Relaxed crystal structures

MnFe5 (F-43m), relaxed in r2SCAN:
{"group": "F-43m", "cell": {"a": 6.644}, "sites": [["Mn", "4a", 0, 0, 0], ["Fe", "4c", 0.25, 0.25, 0.25], ["Fe", "16e", 0.6252, 0.6252, 0.6252]]}

MnFe6 (P-6m2), relaxed in r2SCAN:
{"group": "P-6m2", "cell": {"a": 4.651, "c": 4.641}, "sites": [["Mn", "1d", "1/3", "2/3", 0.5], ["Fe", "1f", "2/3", "1/3", 0.5], ["Fe", "2g", 0, 0, 0.254], ["Fe", "3j", 0.5001, 0.4999, 0]]}

MnFe5 (P6/mmm), relaxed in r2SCAN:
{"group": "P6/mmm", "cell": {"a": 4.808, "c": 4.116}, "sites": [["Mn", "1a", 0, 0, 0], ["Fe", "2c", "1/3", "2/3", 0], ["Fe", "3g", 0.5, 0, 0.5]]}

MnFe5 (P63mc), relaxed in r2SCAN:
{"group": "P6_3mc", "cell": {"a": 4.75, "c": 7.639}, "sites": [["Mn", "2b", "1/3", "2/3", 0.0625], ["Fe", "2b", "1/3", "2/3", 0.437], ["Fe", "2a", 0, 0, -0.0015], ["Fe", "6c", 0.8299, 0.1701, 0.248]]}

MnFe5 (F-43m), relaxed in revTPSS:
{"group": "F-43m", "cell": {"a": 6.491}, "sites": [["Mn", "4a", 0, 0, 0], ["Fe", "4c", 0.25, 0.25, 0.25], ["Fe", "16e", 0.6244, 0.6244, 0.6244]]}
